Relaxed point defects in AgYO2 (P63/mmc)

Each is one defect in a periodic cell, named by the atoms that it adds and removes. Nearby atoms may have rearranged, and its site needn't be the most stable one. Unless it was free, the lattice is the bulk crystal's, which may come from another functional.

One O vacancy (Ag18O35Y18, charge +2), loosely relaxed in r2SCAN:
71
Lattice="10.5119 0 0 5.2559 9.1035 0 0 0 12.4079" pbc="T T T"
Y 10.507 6.062 0.023
Y 14.013 6.069 0.04
Y 8.754 9.093 0.031
Y 12.258 9.092 0.024
Y 5.254 3.011 0.115
Y 7.009 6.058 0.07
O 7.08 2.046 1.029
O 3.418 2.054 1.042
O 8.748 4.965 1.027
O 12.285 4.99 1.028
O 6.942 8.105 1.019
O 14.069 8.104 1.014
O 5.245 5.06 1.073
O 10.507 8.078 1.061
Ag 7.075 2.04 3.098
Ag 3.364 2.079 3.111
Ag 8.708 5.005 3.08
Ag 5.227 5.077 3.118
Ag 12.42 5.133 3.081
Ag 14.006 8.024 3.083
Ag 6.999 8.058 3.082
Ag 10.526 8.083 3.124
Ag 10.709 3.042 3.318
O 7.027 1.998 5.148
O 5.253 5.045 5.148
O 8.779 5.017 5.122
O 12.266 5.021 5.126
O 7.027 8.076 5.129
O 14 8.068 5.134
O 3.469 2.007 5.158
O 10.521 2.014 5.162
O 10.514 8.075 5.17
Y 5.258 9.092 6.143
Y 5.257 3.009 6.162
Y 8.764 3 6.238
Y 3.506 6.057 6.197
Y 7.016 6.055 6.176
Y 10.517 6.058 6.214
Y 8.763 9.084 6.22
Y 12.266 9.084 6.221
Y 1.757 3.003 6.287
O 3.527 4.037 7.242
O 7 4.035 7.225
O 5.269 7.073 7.213
O 1.743 0.97 7.277
O 5.257 1.008 7.265
O 8.777 0.977 7.265
O 10.509 4.047 7.285
O 8.76 7.05 7.26
O 12.268 7.052 7.265
Ag 1.688 0.995 9.326
Ag 5.246 1.023 9.331
Ag 8.821 1.002 9.314
Ag 10.505 4.003 9.333
Ag 3.61 4.073 9.276
Ag 6.909 4.079 9.264
Ag 5.278 7.002 9.252
Ag 8.752 7.051 9.325
Ag 12.252 7.054 9.324
O 3.594 4.069 11.336
O 6.903 4.077 11.33
O 5.264 6.985 11.317
O 1.687 1.036 11.411
O 5.245 1.021 11.413
O 8.814 1.029 11.4
O 10.51 3.968 11.419
O 8.75 7.061 11.405
O 12.258 7.062 11.396
Y 1.899 3.107 12.18
Y 8.597 3.104 12.164
Y 5.251 8.924 12.196

One O vacancy (Ag18O35Y18, charge +1, atomic moments summing to 0.5 μB), loosely relaxed in r2SCAN:
71
Lattice="10.5119 0 0 5.2559 9.1035 0 0 0 12.4079" pbc="T T T"
Y 3.509 0.007 0.015
Y 7.007 0.008 0.02
Y 5.26 3.034 0.04
Y 7.02 6.076 0.037
Y 10.513 6.081 0.009
Y 14.01 6.078 0.033
O 3.49 2.046 1.037
O 7.029 2.047 1.039
O 8.758 5.046 1.033
O 5.258 5.067 1.04
O 12.272 5.052 1.033
O 6.986 8.104 1.031
O 14.042 8.105 1.033
O 10.513 8.098 1.059
Ag 10.583 2.299 2.924
Ag 3.379 2.043 3.102
Ag 7.102 2.034 3.104
Ag 8.836 4.934 3.098
Ag 12.199 4.938 3.099
Ag 5.254 5.06 3.093
Ag 6.985 8.146 3.095
Ag 10.518 8.095 3.125
Ag 14.035 8.13 3.097
O 10.516 2.025 5.117
O 5.255 5.046 5.135
O 7.017 8.095 5.145
O 14.007 8.093 5.148
O 3.484 2.004 5.156
O 7.024 2.002 5.157
O 8.779 5.034 5.152
O 12.247 5.034 5.155
O 10.512 8.081 5.178
Y 10.514 0.009 6.171
Y 5.256 3.023 6.177
Y 8.777 3.013 6.205
Y 12.25 3.014 6.217
Y 3.506 6.06 6.181
Y 7.008 6.06 6.176
Y 10.514 6.057 6.227
Y 8.758 9.094 6.226
Y 12.267 9.093 6.227
O 3.515 4.041 7.235
O 7.003 4.04 7.229
O 5.26 7.073 7.225
O 1.744 0.995 7.279
O 5.257 1.016 7.26
O 8.773 0.997 7.275
O 10.512 4.035 7.285
O 8.749 7.062 7.258
O 12.278 7.062 7.261
Ag 1.68 1.041 9.335
Ag 5.259 1.028 9.318
Ag 8.832 1.039 9.333
Ag 10.513 3.974 9.337
Ag 3.533 4.054 9.282
Ag 6.984 4.054 9.276
Ag 5.26 7.062 9.274
Ag 8.744 7.067 9.314
Ag 12.279 7.071 9.317
O 6.987 4.062 11.346
O 5.258 7.064 11.346
O 5.259 1.025 11.384
O 1.693 1.056 11.424
O 8.821 1.054 11.423
O 10.515 3.985 11.421
O 3.527 4.062 11.352
O 8.756 7.088 11.38
O 12.271 7.089 11.382
Y 1.847 3.099 12.329
Y 8.665 3.102 12.321
Y 5.258 8.998 12.314

One Ag vacancy (Ag17O36Y18, charge -1), loosely relaxed in r2SCAN:
71
Lattice="10.5119 0 0 5.2559 9.1035 0 0 0 12.4079" pbc="T T T"
Y 3.5 0.002 0.008
Y 7.01 0.002 0.008
Y 10.511 6.066 0.006
Y 10.511 0.043 0.05
Y 8.796 3.014 0.051
Y 12.227 3.013 0.051
O 3.521 2.023 1.048
O 6.988 2.023 1.047
O 10.51 2.023 0.97
O 5.255 5.057 1.038
O 8.751 5.073 1.048
O 12.27 5.073 1.047
O 7.016 8.077 1.048
O 10.511 8.092 1.048
O 14.006 8.076 1.047
Ag 3.611 2.018 3.102
Ag 6.899 2.023 3.101
Ag 5.256 5.058 3.101
Ag 8.712 5.15 3.101
Ag 12.309 5.155 3.101
Ag 7.06 8.004 3.101
Ag 13.961 8.001 3.101
Ag 10.509 8.089 3.101
O 3.519 2.023 5.156
O 6.988 2.024 5.155
O 10.51 2.023 5.228
O 5.253 5.057 5.164
O 8.75 5.073 5.154
O 12.27 5.073 5.155
O 7.015 8.077 5.154
O 10.51 8.092 5.153
O 14.005 8.077 5.154
Y 3.5 0.002 6.194
Y 7.01 0.003 6.194
Y 10.51 0.046 6.15
Y 5.254 3.038 6.224
Y 8.798 3.013 6.15
Y 12.223 3.013 6.151
Y 3.505 6.069 6.223
Y 7.005 6.069 6.221
Y 10.511 6.066 6.195
O 5.255 1.002 7.249
O 8.767 7.086 7.249
O 12.255 7.087 7.249
O 1.777 0.997 7.252
O 8.734 0.998 7.252
O 3.495 4.043 7.251
O 7.015 4.043 7.251
O 10.511 4.077 7.253
O 5.256 7.09 7.251
Ag 1.801 0.983 9.305
Ag 5.254 0.993 9.305
Ag 8.709 0.983 9.305
Ag 3.501 4.047 9.304
Ag 7.007 4.048 9.304
Ag 10.51 4.103 9.306
Ag 5.255 7.079 9.304
Ag 8.772 7.09 9.305
Ag 12.248 7.091 9.304
O 1.777 0.997 11.358
O 5.255 1.002 11.36
O 8.734 0.998 11.358
O 3.496 4.043 11.357
O 7.014 4.043 11.358
O 10.511 4.076 11.359
O 5.256 7.088 11.358
O 8.767 7.086 11.361
O 12.255 7.086 11.36
Y 5.255 3.038 12.386
Y 3.506 6.068 12.387
Y 7.005 6.068 12.388

One Y vacancy (Ag18O36Y17, charge -3), relaxed in r2SCAN:
71
Lattice="10.5119 0 0 5.2559 9.1035 0 0 0 12.4079" pbc="T T T"
Y 10.512 6.068 0.012
O 8.762 5.058 1.017
O 12.263 5.059 1.017
O 10.513 8.087 1.019
O 3.52 2.03 1.094
O 6.995 2.029 1.093
O 5.257 5.041 1.094
O 10.515 2.363 1.179
O 7.302 7.924 1.178
O 13.733 7.927 1.174
Ag 3.537 2.042 3.126
Ag 6.977 2.044 3.125
Ag 5.259 5.02 3.126
Ag 8.756 5.057 3.061
Ag 12.271 5.061 3.062
Ag 10.514 8.091 3.063
Ag 10.516 2.203 3.155
Ag 7.167 8.002 3.154
Ag 13.86 7.999 3.152
O 8.746 5.049 5.142
O 12.278 5.049 5.141
O 10.511 8.107 5.143
O 3.523 2.034 5.19
O 6.987 2.035 5.19
O 10.512 2.022 5.198
O 5.256 5.034 5.191
O 7.007 8.092 5.197
O 14.015 8.091 5.196
Y 10.513 6.068 6.141
Y 0 0 6.201
Y 3.504 0 6.201
Y 7.008 0 6.2
Y 1.752 3.036 6.2
Y 8.76 3.035 6.201
Y 3.503 6.068 6.201
Y 7.008 6.068 6.201
Y 5.256 3.034 6.26
O 1.753 1.013 7.205
O 8.761 1.011 7.204
O 10.512 4.069 7.212
O 5.256 7.081 7.203
O 8.781 7.068 7.211
O 12.245 7.07 7.211
O 5.257 0.996 7.26
O 3.491 4.054 7.261
O 7.023 4.054 7.261
Ag 1.912 1.105 9.248
Ag 8.601 1.102 9.246
Ag 5.255 6.897 9.246
Ag 5.256 1.01 9.341
Ag 3.5 4.043 9.341
Ag 7.015 4.046 9.342
Ag 10.511 4.083 9.276
Ag 8.792 7.059 9.276
Ag 12.233 7.061 9.275
O 2.04 1.177 11.227
O 8.467 1.179 11.224
O 5.257 6.738 11.223
O 10.514 4.062 11.308
O 8.776 7.072 11.307
O 12.251 7.071 11.307
O 5.258 1.014 11.385
O 3.508 4.045 11.385
O 7.01 4.045 11.386
Y 3.44 -0.001 12.405
Y 1.722 2.977 12.406
Y 5.258 3.035 12.39
Y 8.796 2.977 12.406
Y 3.537 6.127 12.405
Y 6.978 6.127 12.405
Y 12.33 9.099 12.406

One Y vacancy (Ag18O36Y17, charge -2, atomic moments summing to 0.9 μB), relaxed in r2SCAN:
71
Lattice="10.5119 0 0 5.2559 9.1035 0 0 0 12.4079" pbc="T T T"
Y 10.512 6.066 0.002
Y 14.039 6.117 0.002
Y 12.319 9.099 0.003
O 8.762 5.057 1.018
O 12.262 5.056 1.02
O 10.51 8.09 1.021
O 3.52 2.029 1.088
O 6.998 2.029 1.09
O 5.258 5.045 1.091
O 10.517 2.352 1.176
O 7.289 7.936 1.175
O 13.749 7.937 1.173
Ag 3.541 2.045 3.123
Ag 6.979 2.044 3.124
Ag 5.262 5.025 3.124
Ag 8.756 5.055 3.063
Ag 12.262 5.054 3.063
Ag 10.508 8.085 3.062
Ag 10.514 2.211 3.153
Ag 7.178 7.999 3.152
Ag 13.847 7.996 3.152
O 8.749 5.051 5.138
O 12.273 5.051 5.137
O 10.511 8.104 5.135
O 3.521 2.031 5.185
O 6.991 2.031 5.185
O 10.512 2.022 5.191
O 5.255 5.038 5.185
O 7.009 8.091 5.19
O 14.013 8.09 5.19
Y 0.001 0 6.201
Y 3.51 0 6.201
Y 1.755 3.039 6.199
Y 8.758 3.04 6.2
Y 7.012 6.064 6.202
Y 10.512 6.069 6.152
Y 14.012 6.065 6.203
Y 12.259 9.102 6.201
Y 5.257 3.034 6.25
O 1.756 1.013 7.211
O 8.76 1.012 7.211
O 10.514 4.065 7.218
O 5.257 7.081 7.21
O 8.777 7.072 7.219
O 12.247 7.071 7.218
O 5.258 0.999 7.267
O 3.495 4.052 7.265
O 7.02 4.052 7.263
Ag 1.924 1.109 9.249
Ag 8.59 1.104 9.249
Ag 5.255 6.89 9.248
Ag 5.263 1.019 9.34
Ag 3.508 4.048 9.339
Ag 7.015 4.047 9.339
Ag 10.507 4.077 9.279
Ag 8.791 7.059 9.28
Ag 12.228 7.058 9.28
O 2.023 1.166 11.228
O 8.481 1.167 11.227
O 5.254 6.749 11.225
O 10.513 4.056 11.312
O 8.773 7.074 11.313
O 12.252 7.073 11.315
O 5.261 1.013 11.381
O 3.509 4.047 11.382
O 7.009 4.045 11.384
Y 3.451 0.004 12.399
Y 1.732 2.986 12.4
Y 5.259 3.036 12.399
Y 8.787 2.987 12.405
Y 6.984 6.115 12.405

One interstitial O atom (Ag18O37Y18, charge -2), relaxed in r2SCAN:
73
Lattice="10.5119 0 0 5.2559 9.1035 0 0 0 12.4079" pbc="T T T"
Y 5.258 3.035 0.09
Y 10.514 6.069 0.104
Y 0.004 0 0.774
O 3.472 2.005 1.028
O 7.043 2.005 1.026
O 10.511 2.215 1.01
O 8.721 5.035 1.007
O 12.303 5.035 1.009
O 5.258 5.095 1.026
O 7.176 7.993 1.012
O 13.851 7.997 1.01
O 10.512 8.135 1.008
O 0.004 0.002 3.081
Ag 3.45 1.997 3.089
Ag 7.075 2.006 3.089
Ag 10.486 2.437 3.094
Ag 8.707 5.029 3.084
Ag 12.309 5.04 3.084
Ag 5.272 5.124 3.09
Ag 7.349 7.85 3.096
Ag 13.655 7.877 3.094
Ag 10.519 8.135 3.084
O 3.475 2.007 5.154
O 7.042 2.007 5.155
O 10.513 2.21 5.173
O 8.721 5.035 5.165
O 12.305 5.036 5.163
O 5.259 5.094 5.156
O 7.17 7.998 5.174
O 13.857 8 5.172
O 10.514 8.137 5.163
Y 0.003 0.002 5.517
Y 5.259 3.036 6.094
Y 10.515 6.07 6.074
Y 3.491 0 6.279
Y 7.026 0 6.28
Y 1.745 3.023 6.28
Y 8.773 3.023 6.282
Y 3.513 6.085 6.281
Y 7.004 6.085 6.284
O 1.683 0.971 7.188
O 8.836 0.969 7.187
O 5.258 7.166 7.189
O 5.259 1.065 7.251
O 3.553 4.021 7.251
O 6.964 4.02 7.252
O 10.516 4.115 7.259
O 8.822 7.049 7.259
O 12.209 7.049 7.258
Ag 1.584 0.915 9.286
Ag 8.928 0.915 9.285
Ag 5.258 1.104 9.294
Ag 3.588 4.001 9.294
Ag 6.923 3.996 9.293
Ag 10.521 4.149 9.292
Ag 8.856 7.037 9.293
Ag 12.172 7.029 9.292
Ag 5.256 7.273 9.285
O 5.256 1.067 11.336
O 3.554 4.018 11.337
O 6.959 4.018 11.335
O 10.515 4.113 11.325
O 8.819 7.049 11.326
O 12.209 7.048 11.325
O 1.707 0.985 11.377
O 8.803 0.987 11.373
O 5.257 7.13 11.373
Y 3.486 0.002 12.301
Y 7.027 0.001 12.298
Y 1.744 3.018 12.3
Y 8.771 3.019 12.296
Y 3.516 6.085 12.298
Y 6.999 6.086 12.296

One interstitial Ag atom (Ag19O36Y18, charge +1), loosely relaxed in r2SCAN:
73
Lattice="10.5119 0 0 5.2559 9.1035 0 0 0 12.4079" pbc="T T T"
O 3.523 2.033 1.046
O 7.008 2.033 1.032
O 10.498 2.028 1.048
O 12.262 5.041 1.013
O 5.264 5.053 1.032
O 8.755 5.056 1.03
O 10.495 8.1 1.013
O 14.033 8.101 1.012
O 7.006 8.079 1.051
Ag 1.768 1.011 2.454
Ag 7.008 2.079 3.091
Ag 3.968 2.286 3.112
Ag 10.055 2.263 3.111
Ag 5.299 5.03 3.091
Ag 8.731 5.04 3.089
Ag 12.256 5.065 3.067
Ag 6.991 7.558 3.114
Ag 10.51 8.082 3.066
Ag 14.014 8.09 3.066
O 3.549 2.048 5.129
O 7.005 2.046 5.146
O 10.463 2.044 5.13
O 5.273 5.045 5.145
O 8.741 5.047 5.144
O 12.26 5.058 5.115
O 7.003 8.04 5.132
O 10.509 8.09 5.114
O 14.014 8.091 5.115
Y 5.258 3.037 6.243
Y 8.756 3.038 6.238
Y 12.262 3.039 6.155
Y 7.007 6.064 6.239
Y 10.512 6.07 6.172
Y 14.013 6.069 6.168
Y 8.763 9.1 6.157
Y 12.262 9.101 6.166
Y 15.761 9.1 6.165
O 1.753 1.013 7.193
O 5.254 0.99 7.223
O 8.759 0.992 7.224
O 3.482 4.055 7.223
O 10.532 4.053 7.223
O 5.239 7.09 7.224
O 8.775 7.094 7.223
O 12.265 7.081 7.213
O 7.009 4.047 7.266
Ag 1.752 1.012 9.262
Ag 5.266 0.985 9.275
Ag 8.745 0.987 9.276
Ag 3.484 4.066 9.275
Ag 7.011 4.051 9.306
Ag 10.531 4.064 9.275
Ag 5.228 7.081 9.275
Ag 8.784 7.086 9.275
Ag 12.266 7.083 9.276
O 1.754 1.014 11.34
O 5.266 1.014 11.335
O 8.75 1.015 11.336
O 3.51 4.053 11.334
O 10.508 4.051 11.335
O 5.254 7.072 11.335
O 8.762 7.074 11.334
O 12.266 7.083 11.345
O 7.012 4.051 11.352
Y 12.265 3.065 12.314
Y 8.785 9.09 12.309
Y 15.745 9.09 12.308
Y 5.263 3.04 12.364
Y 8.755 3.04 12.37
Y 7.009 6.065 12.371
Y 10.516 6.072 12.39
Y 14.012 6.071 12.395
Y 12.263 9.099 12.397

One interstitial Y atom (Ag18O36Y19, charge +3), loosely relaxed in r2SCAN:
73
Lattice="10.5119 0 0 5.2559 9.1035 0 0 0 12.4079" pbc="T T T"
O 12.267 5.004 0.995
O 10.47 8.113 0.992
O 14.06 8.111 0.996
O 7.016 2.027 1.058
O 5.264 5.055 1.059
O 8.761 5.051 1.061
O 3.275 1.882 1.21
O 10.77 1.877 1.216
O 7.02 8.372 1.21
Y 1.778 1.011 2.571
Ag 7.032 2.021 3.096
Ag 4.296 2.481 3.115
Ag 9.781 2.475 3.117
Ag 12.253 5.039 3.056
Ag 5.25 5.079 3.095
Ag 8.78 5.065 3.098
Ag 7.039 7.207 3.116
Ag 10.489 8.094 3.053
Ag 14.02 8.093 3.057
O 3.439 1.991 5.014
O 10.54 1.998 5.046
O 6.997 8.149 5.028
O 7.002 2.038 5.121
O 5.258 5.054 5.119
O 8.741 5.051 5.122
O 12.253 5.056 5.1
O 10.5 8.092 5.098
O 14.007 8.093 5.103
Y 5.243 3.033 6.214
Y 8.755 3.034 6.224
Y 12.255 3.043 6.173
Y 7 6.074 6.217
Y 10.513 6.077 6.173
Y 13.998 6.076 6.172
Y 8.76 9.101 6.173
Y 12.253 9.093 6.169
Y 15.751 9.099 6.175
O 1.746 1.012 7.175
O 5.244 1.016 7.211
O 8.753 1.011 7.214
O 3.496 4.043 7.211
O 6.995 4.049 7.245
O 10.508 4.047 7.215
O 5.251 7.083 7.214
O 8.75 7.085 7.213
O 12.256 7.082 7.219
Ag 1.748 1.012 9.215
Ag 5.273 1.062 9.27
Ag 8.741 1.055 9.271
Ag 3.553 4.035 9.27
Ag 10.462 4.036 9.271
Ag 7 4.05 9.311
Ag 5.287 7.043 9.272
Ag 8.722 7.039 9.27
Ag 12.261 7.08 9.281
O 1.754 1.008 11.273
O 5.273 1.064 11.35
O 3.559 4.024 11.349
O 10.466 4.025 11.349
O 8.724 7.041 11.349
O 8.755 1.061 11.351
O 7.011 4.044 11.403
O 5.302 7.046 11.352
O 12.267 7.079 11.356
Y 12.267 3.072 12.192
Y 8.8 9.081 12.184
Y 15.737 9.083 12.201
Y 5.275 3.042 12.399
Y 8.747 3.043 12.393
Y 7.012 6.047 12.398
Y 10.525 6.07 12.4
Y 14.012 6.071 12.398
Y 12.269 9.092 12.403

One interstitial Y atom (Ag18O36Y19, charge +2, atomic moments summing to 0.7 μB), loosely relaxed in r2SCAN:
73
Lattice="10.5119 0 0 5.2559 9.1035 0 0 0 12.4079" pbc="T T T"
Y 8.752 3.034 0.047
Y 12.265 9.089 0.001
Y 7.01 6.064 0.108
O 5.217 5.021 1.046
O 8.798 5.046 1.043
O 12.257 5.016 0.977
O 10.466 8.099 0.975
O 14.063 8.109 0.984
O 6.984 2.009 1.053
O 3.269 1.877 1.207
O 10.783 1.854 1.187
O 7.005 8.423 1.157
Y 1.75 0.984 2.559
Ag 12.226 5.022 3.049
Ag 10.446 8.063 3.047
Ag 7.031 2.021 3.102
Ag 4.265 2.508 3.118
Ag 9.807 2.586 3.127
Ag 5.262 5.085 3.098
Ag 8.764 5.061 3.087
Ag 7.099 7.17 3.131
Ag 14.04 8.087 3.052
O 3.468 2.006 5.043
O 6.991 8.213 5.043
O 6.988 2.037 5.141
O 10.566 1.976 5.057
O 5.239 5.03 5.141
O 8.757 5.041 5.129
O 12.252 5.06 5.106
O 10.5 8.085 5.103
O 14.014 8.092 5.105
Y 3.501 0.002 6.166
Y 10.504 0.002 6.189
Y 5.251 3.037 6.248
Y 8.764 3.03 6.199
Y 12.259 3.041 6.16
Y 7.001 6.087 6.154
Y 10.51 6.072 6.181
Y 14.003 6.075 6.169
Y 12.258 9.094 6.157
O 1.758 1.024 7.185
O 5.253 1.004 7.218
O 8.745 1.016 7.22
O 3.489 4.049 7.22
O 10.51 4.04 7.217
O 5.262 7.072 7.214
O 8.74 7.082 7.209
O 12.258 7.084 7.217
O 7.016 4.069 7.25
Ag 1.77 1.034 9.212
Ag 5.276 1.052 9.269
Ag 8.724 1.081 9.275
Ag 3.537 4.032 9.27
Ag 10.45 4.011 9.272
Ag 7.037 4.083 9.329
Ag 5.322 7.01 9.274
Ag 8.683 7.024 9.27
Ag 12.263 7.082 9.273
O 1.76 1.022 11.253
O 5.272 1.055 11.34
O 3.549 4.021 11.34
O 10.458 4.003 11.348
O 12.271 7.083 11.339
O 8.743 1.07 11.353
O 7.027 4.063 11.432
O 5.32 7.025 11.356
O 8.692 7.034 11.352
Y 12.265 3.07 12.205
Y 8.792 9.077 12.182
Y 15.741 9.08 12.169
Y 5.281 3.043 12.373
Y 10.518 6.068 12.362
Y 14.013 6.069 12.391

O in place of one Ag atom (Ag17O37Y18, charge +1), loosely relaxed in r2SCAN:
72
Lattice="10.5119 0 0 5.2559 9.1035 0 0 0 12.4079" pbc="T T T"
Y 1.803 3.009 0.024
Y 5.258 2.989 0.044
Y 8.72 3.003 0.03
Y 10.52 6.029 0.04
Y 5.258 9.035 0.055
O 5.262 5.03 1.039
O 7.064 8.007 1.046
O 13.958 7.997 1.044
O 10.514 8.061 1.046
O 3.515 1.964 1.071
O 7.003 1.967 1.072
O 8.738 5.031 1.068
O 12.289 5.029 1.066
O 10.537 1.992 1.272
O 10.508 0.853 2.163
Ag 3.601 1.991 3.125
Ag 6.918 2.017 3.128
Ag 5.255 5.074 3.102
Ag 8.699 5.188 3.114
Ag 12.312 5.208 3.117
Ag 10.525 8.121 3.103
Ag 14.011 8.125 3.076
Ag 7.016 8.174 3.074
O 7.009 8.167 5.109
O 14.007 8.163 5.113
O 3.509 2.094 5.165
O 6.994 2.094 5.171
O 5.251 5.123 5.157
O 8.742 5.142 5.151
O 12.264 5.141 5.16
O 10.508 8.157 5.153
O 10.508 2.119 5.281
Y 3.503 0.078 6.206
Y 7.002 0.075 6.208
Y 10.51 0.132 6.16
Y 5.252 3.108 6.233
Y 8.797 3.086 6.198
Y 12.221 3.085 6.199
Y 6.994 6.137 6.221
Y 10.507 6.135 6.215
Y 14.02 6.136 6.22
O 5.252 7.173 7.249
O 8.748 7.159 7.25
O 1.781 1.052 7.289
O 5.255 1.072 7.263
O 8.729 1.055 7.283
O 3.502 4.126 7.272
O 7.006 4.127 7.276
O 10.511 4.161 7.314
O 12.264 7.155 7.256
Ag 1.751 0.997 9.338
Ag 5.255 1.036 9.31
Ag 8.767 1.009 9.339
Ag 3.492 4.037 9.317
Ag 7.03 4.034 9.319
Ag 5.235 7.14 9.299
Ag 8.784 7.095 9.297
Ag 12.231 7.096 9.3
Ag 10.504 4.05 9.371
O 12.253 7.033 11.349
O 1.727 0.99 11.406
O 5.259 0.989 11.364
O 8.791 0.991 11.413
O 3.5 3.973 11.379
O 7.028 3.977 11.382
O 8.785 7.027 11.352
O 5.259 7.065 11.362
O 10.515 3.952 11.456
Y 3.51 6.022 12.379
Y 7.011 6.029 12.376
Y 8.771 9.06 12.381
Y 12.259 9.061 12.387

O in place of one Ag atom (Ag17O37Y18, charge +3), loosely relaxed in r2SCAN:
72
Lattice="10.5119 0 0 5.2559 9.1035 0 0 0 12.4079" pbc="T T T"
Y 8.708 3.093 0.019
Y 3.526 6.095 -0.001
Y 5.272 9.044 0.042
O 3.54 2.039 1.037
O 5.277 5.074 1.029
O 12.292 5.09 1.039
O 10.524 8.105 1.043
O 7.008 2.033 1.059
O 8.776 5.089 1.057
O 7.042 8.093 1.058
O 14.014 8.097 1.068
O 10.468 1.943 2.086
Ag 3.714 1.958 3.084
Ag 6.926 1.999 3.101
Ag 5.264 5.071 3.094
Ag 8.759 5.166 3.098
Ag 12.311 5.276 3.086
Ag 13.957 8.036 3.111
Ag 7.098 8.05 3.098
Ag 10.509 8.093 3.105
O 9.755 1.59 3.243
O 10.402 1.947 4.538
O 3.541 2.006 5.127
O 6.99 1.998 5.139
O 8.759 5.073 5.136
O 12.27 5.095 5.128
O 7.024 8.084 5.134
O 13.99 8.082 5.148
O 5.258 5.06 5.158
O 10.511 8.089 5.163
Y 1.815 3.066 6.118
Y 3.505 0.004 6.226
Y 5.264 3.032 6.197
Y 8.719 3.049 6.15
Y 3.507 6.072 6.203
Y 7.013 6.072 6.198
Y 10.516 6.065 6.222
Y 5.255 9.056 6.158
Y 12.26 9.1 6.243
O 1.676 1.076 7.179
O 8.831 1.052 7.218
O 10.531 3.942 7.172
O 3.464 4.017 7.21
O 7.053 4.027 7.227
O 5.262 7.124 7.236
O 5.257 1.021 7.262
O 8.762 7.081 7.255
O 12.271 7.074 7.263
Ag 5.275 1.006 9.306
Ag 1.602 1.105 9.299
Ag 8.915 1.099 9.32
Ag 10.519 3.874 9.291
Ag 3.446 4.014 9.273
Ag 7.08 4.006 9.289
Ag 8.755 7.083 9.3
Ag 12.269 7.1 9.307
Ag 5.26 7.17 9.299
O 3.513 4.06 11.34
O 8.778 7.095 11.347
O 5.281 1.03 11.353
O 1.678 1.081 11.428
O 8.863 1.074 11.433
O 7.065 4.042 11.358
O 10.533 3.96 11.419
O 5.28 7.149 11.369
O 12.289 7.099 11.354
Y 3.524 0.019 12.38
Y 7.022 0.014 12.389
Y 5.28 3.049 12.404
Y 1.872 3.111 12.375
Y 7.033 6.087 12.404
Y 10.532 6.086 12.382

O in place of one Ag atom (Ag17O37Y18, charge -1), loosely relaxed in r2SCAN:
72
Lattice="10.5119 0 0 5.2559 9.1035 0 0 0 12.4079" pbc="T T T"
Y 3.495 0.012 0.013
Y 7.013 0.009 0.009
Y 10.513 6.066 0.011
Y 10.487 0.036 0.184
Y 8.772 3.004 0.185
O 3.516 2.053 1.008
O 5.249 5.06 1.015
O 12.29 5.062 1.008
O 10.51 8.098 1.046
O 6.884 2.013 1.053
O 10.748 2.165 1.142
O 8.753 5.094 1.084
O 13.941 7.999 1.051
O 7.029 8.078 1.085
O 9.575 1.491 1.738
Ag 3.606 2.047 3.073
Ag 6.88 1.996 3.113
Ag 5.266 5.068 3.084
Ag 12.331 5.138 3.073
Ag 8.709 5.177 3.135
Ag 7.078 7.995 3.136
Ag 13.931 8.002 3.112
Ag 10.53 8.107 3.102
O 3.528 2.026 5.137
O 12.278 5.077 5.136
O 7.013 2.025 5.167
O 10.52 2.026 5.246
O 5.284 5.073 5.153
O 8.752 5.078 5.184
O 7.022 8.076 5.184
O 10.527 8.101 5.156
O 14.021 8.097 5.167
Y 12.236 3.019 6.147
Y 3.513 0.01 6.194
Y 7.026 0.011 6.211
Y 10.522 0.054 6.174
Y 5.272 3.045 6.2
Y 8.812 3.015 6.171
Y 3.521 6.078 6.197
Y 10.526 6.073 6.194
Y 7.015 6.075 6.265
O 5.264 1.018 7.241
O 3.513 4.052 7.219
O 12.274 7.084 7.24
O 1.798 1.007 7.268
O 8.747 1.004 7.289
O 7.02 4.039 7.276
O 10.529 4.088 7.266
O 5.254 7.093 7.279
O 8.789 7.097 7.264
Ag 1.767 0.962 9.325
Ag 5.249 0.989 9.292
Ag 7.068 4.023 9.334
Ag 3.521 4.061 9.257
Ag 10.469 4.089 9.324
Ag 5.262 7.143 9.336
Ag 8.786 7.097 9.319
Ag 12.238 7.089 9.291
Ag 8.767 1.024 9.351
O 5.247 0.993 11.341
O 3.51 4.055 11.303
O 12.238 7.093 11.341
O 1.731 0.988 11.384
O 8.795 1.039 11.417
O 7.07 4.031 11.397
O 10.476 4.05 11.384
O 8.764 7.09 11.374
O 5.267 7.153 11.399
Y 1.791 3.063 12.317
Y 5.266 3.039 12.359
Y 7.011 6.077 12.398
Y 14.018 6.084 12.361
